Relaxed surfaces of BaPbTe2 (R-3m)

Miller indices refer to the conventional cell with roughly a = 4.8 Å, c = 23.6 Å. A slab's termination, or an adsorbate's site, needn't be the most stable one. Unless it was free, the lattice is the bulk crystal's, which may come from another functional.

A (10-14) slab (5 Ba, 5 Pb and 10 Te atoms), relaxed in r2SCAN+rVV10:
20
Lattice="4.7781 0 0 0 9.5697 0 0 0 29.485" pbc="T T F"
Te 0 4.931 7.917
Ba 2.389 2.416 7.975
Te 0 9.512 8.08
Pb 2.389 7.187 8.222
Pb 0 0.072 11.239
Ba 0 4.774 11.345
Te 2.389 7.292 11.275
Te 2.389 2.271 11.409
Te 0 0.118 14.679
Pb 2.389 2.399 14.743
Ba 2.389 7.184 14.743
Te 0 4.68 14.806
Ba 0 0.024 18.14
Te 2.389 2.527 18.076
Pb 0 4.727 18.246
Te 2.389 7.076 18.21
Pb 2.389 7.181 21.264
Te 0 4.856 21.405
Ba 2.389 2.382 21.51
Te 0 9.437 21.568

A (10-17) slab (12 Ba, 12 Pb and 24 Te atoms), relaxed in r2SCAN+rVV10:
48
Lattice="9.5562 0 0 -2.389 12.4243 0 0 0 31.4252" pbc="T T F"
Pb -0.013 6.938 8.173
Te 2.295 5.086 8.446
Te 7.26 5.061 8.453
Ba 0.018 2.704 9.23
Ba 4.761 2.82 9.179
Te 2.447 0.418 9.991
Te 7.116 0.436 10.006
Pb 7.032 10.711 10.714
Pb 2.473 10.773 10.764
Te -0.016 8.373 10.957
Te 4.783 8.498 11.118
Ba 2.424 6.045 11.73
Ba 7.129 6.033 11.733
Te 4.777 3.601 12.522
Te 0.001 3.625 12.552
Pb 2.394 1.444 12.981
Pb 7.164 1.495 13.064
Te 7.172 11.579 13.626
Te 2.384 11.606 13.712
Ba 0.003 9.148 14.356
Ba 4.777 9.175 14.439
Te 2.379 6.796 15.137
Te 7.177 6.797 15.147
Pb 0.022 4.603 15.698
Pb 4.756 4.606 15.728
Te 2.399 2.413 16.288
Te 7.157 2.411 16.278
Ba 0.001 0.033 16.986
Ba 4.776 0.061 17.069
Te 0.005 10.027 17.713
Te 4.773 10.054 17.799
Pb 7.17 7.714 18.361
Pb 2.384 7.764 18.445
Te 0.001 5.607 18.904
Te 4.778 5.584 18.873
Ba 2.354 3.164 19.696
Ba 7.206 3.176 19.692
Te -0.005 0.71 20.307
Te 4.794 0.835 20.468
Pb -0.084 10.86 20.661
Pb 4.913 10.922 20.711
Te 2.331 8.791 21.434
Te 7.218 8.773 21.419
Ba 0.017 6.388 22.246
Ba 4.76 6.505 22.196
Te 2.483 4.123 22.98
Te 7.075 4.147 22.972
Pb 4.791 2.27 23.252

A (0001) slab (4 Ba, 4 Pb and 8 Te atoms), relaxed in r2SCAN+rVV10:
16
Lattice="4.7781 0 0 0 8.2759 0 0 0 31.4383" pbc="T T F"
Pb 0 0.212 8.346
Te 2.389 6.996 9.648
Te 0 2.717 9.789
Ba 0 5.505 11.76
Ba 2.389 1.397 11.853
Te 2.389 4.205 13.875
Te 0 8.215 13.927
Pb 0 2.776 15.743
Pb 2.389 6.879 15.696
Te 2.389 1.44 17.511
Te 0 5.45 17.563
Ba 0 8.258 19.586
Ba 2.389 4.15 19.678
Te 2.389 6.938 21.649
Te 0 2.659 21.79
Pb 2.389 1.167 23.092

A (10-11) slab (8 Ba, 8 Pb and 16 Te atoms), relaxed in r2SCAN+rVV10:
32
Lattice="8.2915 0 0 2.7534 9.1509 0 0 0 32.1001" pbc="T T F"
Pb 5.868 5.77 8.326
Te 6.778 3.023 8.966
Te 8.2 7.466 9.006
Ba 8.231 0.082 9.874
Ba 9.637 4.543 9.989
Te 2.842 1.6 10.921
Te 4.257 6.258 10.882
Pb 5.505 3.232 11.924
Pb 6.944 8 11.923
Te 6.788 0.463 12.939
Te 8.145 5.03 13.016
Ba 1.396 2.075 14.012
Ba 2.753 6.659 14.016
Te 4.271 3.715 15.007
Te 5.641 8.273 15.034
Pb 6.923 5.396 15.987
Pb 5.499 0.846 16.113
Te 8.151 2.527 17.093
Te 9.534 7.12 17.066
Ba 2.734 4.167 18.088
Ba 4.131 8.733 18.084
Te 4.276 1.211 19.084
Te 5.634 5.779 19.162
Pb 6.917 3.009 20.176
Pb 8.231 7.393 20.177
Te 9.58 4.642 21.179
Te 10.918 9.134 21.218
Ba 2.785 1.699 22.111
Ba 4.191 6.16 22.226
Te 5.644 3.219 23.135
Te 6.975 7.927 23.095
Pb 6.554 0.472 23.774
